Relaxed surfaces of ZrCe8Pt2O20 (C2/m)

Miller indices refer to the conventional cell with roughly a = 19.7 Å, b = 5.4 Å, c = 7.8 Å, beta = 100.6°. A slab's termination, or an adsorbate's site, needn't be the most stable one. Unless it was free, the lattice is the bulk crystal's, which may come from another functional.

A (510) slab with H2O added as an adsorbate (24 Ce, 2 H, 61 O, 6 Pt and 3 Zr atoms), relaxed in r2SCAN+U with the first 31 atoms held:
96
Lattice="7.758 0 0 -1.8266 16.6744 0 0 0 23.5495" pbc="T T F"
O 1.857 9.247 6.343
O 5.691 9.831 6.548
O 0.433 13.516 6.528
O 0.035 0.111 6.624
O 3.923 0.089 6.619
O 5.869 3.351 6.593
O 0.046 6.587 6.633
O 3.848 6.573 6.586
Pt 4.828 11.615 6.589
O 3.764 13.376 6.648
O 1.953 3.364 6.673
Ce 3.773 8.69 7.236
Ce 0.069 8.78 7.319
Ce 0.028 2.28 7.414
Ce 3.93 2.284 7.409
Ce 5.871 5.5 7.361
Ce 0.183 15.731 7.362
Ce 4.059 15.657 7.383
Ce 1.959 5.521 7.468
Zr 2.057 12.648 7.6
O 3.546 11.078 7.943
O 0.423 11.208 7.996
Pt -0.77 12.834 7.99
O 5.886 7.698 8.105
O 5.989 14.563 8.097
O 1.989 1.169 8.183
O 5.851 1.161 8.195
O -0.026 4.431 8.242
O 3.961 4.402 8.202
O 2.117 14.617 8.246
O 1.96 7.608 8.421
O 5.959 12.258 9.633
O 0.027 2.24 9.74
O 3.916 2.235 9.745
O 1.963 5.27 9.74
O 0.251 9.033 9.67
O 3.862 8.952 9.678
O 2.158 12.407 9.688
O 4.097 15.638 9.694
O 0.131 15.66 9.721
O 5.857 5.503 9.791
Pt 4.896 7.242 9.756
Ce 4.065 11.168 10.435
Ce 1.984 1.119 10.502
Ce 5.865 1.156 10.529
Ce 0.21 11.238 10.455
Ce 5.983 14.524 10.508
Ce 2.123 14.559 10.55
Ce 3.859 4.445 10.552
Ce 0.055 4.501 10.567
Zr 2.051 8.05 10.571
O 2.125 10.108 11.179
O 3.96 0.004 11.317
O 3.722 6.738 11.298
O 0.361 6.779 11.281
Pt -0.793 8.424 11.256
O 5.975 10.157 11.28
O 0.177 13.432 11.285
O 4.077 13.422 11.279
O 0.005 0.051 11.371
O 1.925 3.22 11.395
O 5.899 3.361 11.398
O 2.138 8.075 12.748
O 2.012 1.044 12.847
O 0.208 11.247 12.788
O 4.048 11.22 12.752
O 6.008 14.486 12.816
O 6.009 7.916 12.911
O 2.121 14.485 12.865
O 5.816 1.096 13.007
O 3.698 4.505 12.979
Pt 4.858 2.859 13.054
O 0.536 4.626 13.087
Zr 2.02 3.043 13.455
Ce 0.045 0 13.643
Ce 2.139 10.15 13.617
Ce 0.172 13.37 13.609
Ce 4.078 13.372 13.603
Ce 4.023 6.853 13.698
Ce 5.987 10.13 13.661
Ce 2.085 16.584 13.722
Ce 0.33 6.966 13.798
O 0.31 2.296 14.376
Pt 7.006 4.06 14.433
O 4.1 9.085 14.404
O 2.144 12.281 14.392
O 5.99 12.272 14.392
O 0.153 15.53 14.393
O 4.113 15.505 14.41
O 6.142 5.837 14.5
O 0.222 9.102 14.471
O 3.641 2.316 14.566
O 2.252 6.37 14.701
H 4.118 1.391 15.969
O 4.181 0.443 16.231
H 5.069 0.275 16.555

A (510) slab with H2O added as an adsorbate (24 Ce, 2 H, 61 O, 6 Pt and 3 Zr atoms), relaxed in r2SCAN+U with the first 31 atoms held:
96
Lattice="7.758 0 0 -1.8266 16.6744 0 0 0 23.5495" pbc="T T F"
O 1.857 9.247 6.343
O 5.691 9.831 6.548
O 0.433 13.516 6.528
O 0.035 0.111 6.624
O 3.923 0.089 6.619
O 5.869 3.351 6.593
O 0.046 6.587 6.633
O 3.848 6.573 6.586
Pt 4.828 11.615 6.589
O 3.764 13.376 6.648
O 1.953 3.364 6.673
Ce 3.773 8.69 7.236
Ce 0.069 8.78 7.319
Ce 0.028 2.28 7.414
Ce 3.93 2.284 7.409
Ce 5.871 5.5 7.361
Ce 0.183 15.731 7.362
Ce 4.059 15.657 7.383
Ce 1.959 5.521 7.468
Zr 2.057 12.648 7.6
O 3.546 11.078 7.943
O 0.423 11.208 7.996
Pt -0.77 12.834 7.99
O 5.886 7.698 8.105
O 5.989 14.563 8.097
O 1.989 1.169 8.183
O 5.851 1.161 8.195
O -0.026 4.431 8.242
O 3.961 4.402 8.202
O 2.117 14.617 8.246
O 1.96 7.608 8.421
O 5.956 12.253 9.627
O 0.032 2.246 9.744
O 1.962 5.271 9.748
O 0.258 9.035 9.667
O 3.861 8.952 9.681
O 2.155 12.404 9.689
O 4.092 15.638 9.687
O 0.135 15.658 9.717
O 3.911 2.238 9.75
O 5.858 5.504 9.789
Pt 4.899 7.242 9.757
Ce 4.065 11.172 10.434
Ce 1.977 1.127 10.516
Ce 5.873 1.149 10.513
Ce 0.208 11.242 10.455
Ce 5.984 14.525 10.507
Ce 2.114 14.556 10.542
Ce 3.857 4.436 10.562
Ce 0.068 4.499 10.581
Zr 2.052 8.049 10.569
O 2.126 10.103 11.188
O 0.014 0.04 11.348
O 3.728 6.739 11.302
O 0.355 6.782 11.284
Pt -0.79 8.432 11.25
O 5.978 10.165 11.278
O 0.161 13.429 11.283
O 4.081 13.424 11.275
O 2.124 16.673 11.317
O 1.917 3.223 11.432
O 5.89 3.381 11.384
O 2.137 8.06 12.756
O 4.047 11.229 12.75
O 0.212 11.251 12.795
O 2.108 14.46 12.84
O 6 14.497 12.831
O 2 1.011 12.852
O 5.842 1.067 12.923
O 6.014 7.937 12.904
Pt 4.875 2.809 13.03
O 3.726 4.474 13.005
O 0.637 4.691 13.175
Zr 2.046 3.022 13.537
Ce 0.034 0.005 13.638
Ce 2.144 10.156 13.616
Ce 0.169 13.38 13.619
Ce 4.065 13.384 13.605
Ce 4.062 6.877 13.67
Ce 5.99 10.153 13.659
Ce 2.081 16.586 13.677
Ce 0.321 6.982 13.793
O 0.233 2.274 14.263
Pt 6.951 4.037 14.331
O 6.121 5.842 14.447
O 4.113 9.093 14.39
O 2.151 12.278 14.401
O 5.988 12.277 14.395
O 0.177 15.509 14.432
O 4.056 15.515 14.409
O 3.739 2.083 14.522
O 0.224 9.102 14.47
O 2.301 6.451 14.804
H 2.273 5.089 15.357
O 2.22 4.063 15.539
H 3.056 3.765 15.919

A (510) slab with H2O added as an adsorbate (24 Ce, 2 H, 61 O, 6 Pt and 3 Zr atoms), relaxed in r2SCAN+U with the first 31 atoms held:
96
Lattice="7.758 0 0 -1.8266 16.6744 0 0 0 23.5495" pbc="T T F"
O 1.857 9.247 6.343
O 5.691 9.831 6.548
O 0.433 13.516 6.528
O 0.035 0.111 6.624
O 3.923 0.089 6.619
O 5.869 3.351 6.593
O 0.046 6.587 6.633
O 3.848 6.573 6.586
Pt 4.828 11.615 6.589
O 3.764 13.376 6.648
O 1.953 3.364 6.673
Ce 3.773 8.69 7.236
Ce 0.069 8.78 7.319
Ce 0.028 2.28 7.414
Ce 3.93 2.284 7.409
Ce 5.871 5.5 7.361
Ce 0.183 15.731 7.362
Ce 4.059 15.657 7.383
Ce 1.959 5.521 7.468
Zr 2.057 12.648 7.6
O 3.546 11.078 7.943
O 0.423 11.208 7.996
Pt -0.77 12.834 7.99
O 5.886 7.698 8.105
O 5.989 14.563 8.097
O 1.989 1.169 8.183
O 5.851 1.161 8.195
O -0.026 4.431 8.242
O 3.961 4.402 8.202
O 2.117 14.617 8.246
O 1.96 7.608 8.421
O 5.959 12.256 9.634
O 0.033 2.234 9.738
O 3.911 2.228 9.734
O 1.964 5.28 9.741
O 0.248 9.033 9.676
O 3.857 8.957 9.682
O 2.156 12.407 9.692
O 4.094 15.637 9.696
O 0.138 15.658 9.719
O 5.856 5.513 9.783
Pt 4.895 7.248 9.755
Ce 4.064 11.167 10.443
Ce 1.982 1.124 10.497
Ce 5.876 1.158 10.516
Ce 3.86 4.445 10.54
Ce 0.205 11.236 10.458
Ce 5.985 14.529 10.516
Ce 2.119 14.553 10.545
Ce 0.058 4.509 10.584
Zr 2.05 8.045 10.572
O 2.12 10.104 11.187
O 3.955 0.001 11.33
O 3.724 6.738 11.298
O 0.355 6.778 11.286
Pt -0.796 8.422 11.262
O 5.971 10.155 11.289
O 0.164 13.434 11.292
O 4.084 13.425 11.286
O 0.023 0.045 11.366
O 1.921 3.225 11.389
O 5.895 3.378 11.354
O 2.013 1.066 12.845
O 2.136 8.063 12.752
O 4.039 11.225 12.758
O 0.207 11.251 12.794
O 2.114 14.48 12.846
O 6.003 14.507 12.849
O 5.85 1.109 12.945
O 6.008 7.9 12.915
Pt 4.857 2.847 12.987
O 3.693 4.492 12.984
O 0.509 4.599 13.092
Zr 2.02 3.067 13.445
Ce 2.125 10.14 13.615
Ce 0.171 13.381 13.616
Ce 4.066 13.38 13.606
Ce 0.051 0.027 13.657
Ce 4.021 6.861 13.688
Ce 5.99 10.128 13.666
Ce 2.099 16.61 13.66
Ce 0.321 6.92 13.798
O 0.333 2.272 14.403
O 4.097 9.081 14.401
O 2.138 12.296 14.393
O 5.986 12.277 14.391
O 0.192 15.561 14.41
O 4.049 15.554 14.401
Pt 7.012 4.022 14.52
O 0.217 9.094 14.462
O 3.718 2.27 14.561
O 6.161 5.839 14.555
O 2.269 6.346 14.703
H 4.859 2.975 15.55
O 5.643 3.434 16
H 5.298 4.279 16.32

A (510) slab with NH3 added as an adsorbate (24 Ce, 3 H, 1 N, 60 O, 6 Pt and 3 Zr atoms), relaxed in r2SCAN+U with the first 31 atoms held:
97
Lattice="7.758 0 0 -1.8266 16.6744 0 0 0 23.5495" pbc="T T F"
O 1.857 9.247 6.343
O 5.691 9.831 6.548
O 0.433 13.516 6.528
O 0.035 0.111 6.624
O 3.923 0.089 6.619
O 5.869 3.351 6.593
O 0.046 6.587 6.633
O 3.848 6.573 6.586
Pt 4.828 11.615 6.589
O 3.764 13.376 6.648
O 1.953 3.364 6.673
Ce 3.773 8.69 7.236
Ce 0.069 8.78 7.319
Ce 0.028 2.28 7.414
Ce 3.93 2.284 7.409
Ce 5.871 5.5 7.361
Ce 0.183 15.731 7.362
Ce 4.059 15.657 7.383
Ce 1.959 5.521 7.468
Zr 2.057 12.648 7.6
O 3.546 11.078 7.943
O 0.423 11.208 7.996
Pt -0.77 12.834 7.99
O 5.886 7.698 8.105
O 5.989 14.563 8.097
O 1.989 1.169 8.183
O 5.851 1.161 8.195
O -0.026 4.431 8.242
O 3.961 4.402 8.202
O 2.117 14.617 8.246
O 1.96 7.608 8.421
O 5.956 12.257 9.633
O 0.029 2.233 9.742
O 3.918 2.228 9.734
O 1.967 5.282 9.744
O 0.25 9.036 9.673
O 3.86 8.956 9.683
O 2.155 12.407 9.692
O 4.09 15.637 9.694
O 0.137 15.656 9.717
O 5.858 5.509 9.785
Pt 4.897 7.246 9.757
Ce 4.062 11.167 10.443
Ce 1.978 1.122 10.492
Ce 5.874 1.162 10.518
Ce 3.864 4.441 10.546
Ce 0.204 11.238 10.457
Ce 5.98 14.528 10.513
Ce 2.118 14.555 10.545
Ce 0.063 4.51 10.593
Zr 2.052 8.045 10.569
O 2.12 10.104 11.186
O 3.952 0.003 11.331
O 3.731 6.732 11.302
O 0.355 6.788 11.277
Pt -0.797 8.429 11.258
O 5.97 10.161 11.289
O 0.161 13.435 11.292
O 4.081 13.425 11.288
O 0.013 0.036 11.359
O 1.934 3.217 11.38
O 5.898 3.384 11.377
O 2.145 8.062 12.747
O 1.983 1.058 12.829
O 4.037 11.225 12.761
O 0.208 11.254 12.795
O 2.11 14.482 12.847
O 6.005 7.908 12.91
O 6 14.507 12.85
O 5.858 1.107 12.951
Pt 4.857 2.839 13.007
O 3.69 4.483 13.002
O 0.515 4.6 13.055
Zr 2.013 3.061 13.439
Ce 0.044 0.016 13.647
Ce 2.125 10.14 13.615
Ce 0.17 13.379 13.615
Ce 4.062 13.38 13.609
Ce 4.024 6.861 13.688
Ce 5.99 10.127 13.666
Ce 2.085 16.616 13.658
Ce 0.329 6.916 13.783
O 4.099 9.083 14.408
O 2.138 12.298 14.4
O 5.986 12.278 14.396
O 0.187 15.561 14.418
O 4.048 15.55 14.416
O 3.684 2.218 14.538
O 0.352 2.273 14.453
O 0.225 9.097 14.46
Pt 7.054 4.04 14.559
O 6.197 5.859 14.557
O 2.277 6.354 14.71
H 4.985 3.005 15.733
N 5.811 3.505 16.1
H 5.493 4.36 16.549
H 6.273 2.924 16.792

A (510) slab (24 Ce, 60 O, 6 Pt and 3 Zr atoms), relaxed in r2SCAN+U with the first 31 atoms held:
93
Lattice="7.758 0 0 -1.8266 16.6744 0 0 0 23.5495" pbc="T T F"
O 1.857 9.247 6.343
O 5.691 9.831 6.548
O 0.433 13.516 6.528
O 0.035 0.111 6.624
O 3.923 0.089 6.619
O 5.869 3.351 6.593
O 0.046 6.587 6.633
O 3.848 6.573 6.586
Pt 4.828 11.615 6.589
O 3.764 13.376 6.648
O 1.953 3.364 6.673
Ce 3.773 8.69 7.236
Ce 0.069 8.78 7.319
Ce 0.028 2.28 7.414
Ce 3.93 2.284 7.409
Ce 5.871 5.5 7.361
Ce 0.183 15.731 7.362
Ce 4.059 15.657 7.383
Ce 1.959 5.521 7.468
Zr 2.057 12.648 7.6
O 3.546 11.078 7.943
O 0.423 11.208 7.996
Pt -0.77 12.834 7.99
O 5.886 7.698 8.105
O 5.989 14.563 8.097
O 1.989 1.169 8.183
O 5.851 1.161 8.195
O -0.026 4.431 8.242
O 3.961 4.402 8.202
O 2.117 14.617 8.246
O 1.96 7.608 8.421
O 5.957 12.255 9.632
O 0.03 2.241 9.74
O 3.921 2.234 9.742
O 1.965 5.274 9.742
O 0.249 9.032 9.675
O 3.859 8.953 9.684
O 2.156 12.408 9.691
O 4.09 15.637 9.692
O 0.139 15.658 9.716
O 5.858 5.507 9.782
Pt 4.896 7.244 9.758
Ce 4.063 11.169 10.442
Ce 1.98 1.119 10.493
Ce 5.875 1.158 10.521
Ce 0.205 11.239 10.458
Ce 5.981 14.527 10.512
Ce 2.119 14.556 10.546
Ce 3.864 4.441 10.553
Ce 0.057 4.505 10.571
Zr 2.05 8.049 10.572
O 2.12 10.108 11.183
O 3.959 0.007 11.329
O 3.726 6.73 11.303
O 0.357 6.78 11.287
Pt -0.796 8.425 11.263
O 5.971 10.159 11.288
O 0.161 13.436 11.288
O 4.081 13.426 11.284
O 0.01 0.036 11.351
O 1.936 3.219 11.393
O 5.907 3.39 11.391
O 2.141 8.074 12.748
O 1.986 1.035 12.816
O 4.039 11.227 12.757
O 0.208 11.256 12.792
O 2.11 14.478 12.845
O 6.001 14.505 12.843
O 5.864 1.1 12.949
O 6.005 7.92 12.918
Pt 4.875 2.835 13.036
O 3.697 4.474 13.013
O 0.547 4.606 13.09
Zr 2.045 3.02 13.449
Ce 2.13 10.152 13.617
Ce 0.17 13.382 13.615
Ce 4.062 13.384 13.609
Ce 0.041 0.009 13.651
Ce 4.017 6.86 13.698
Ce 5.984 10.137 13.667
Ce 2.088 16.614 13.674
Ce 0.326 6.958 13.799
O 0.332 2.286 14.386
Pt 7.033 4.046 14.447
O 4.095 9.085 14.407
O 2.138 12.297 14.398
O 5.984 12.279 14.392
O 4.054 15.539 14.407
O 0.179 15.553 14.416
O 3.674 2.162 14.508
O 6.179 5.833 14.495
O 0.222 9.112 14.469
O 2.258 6.368 14.7
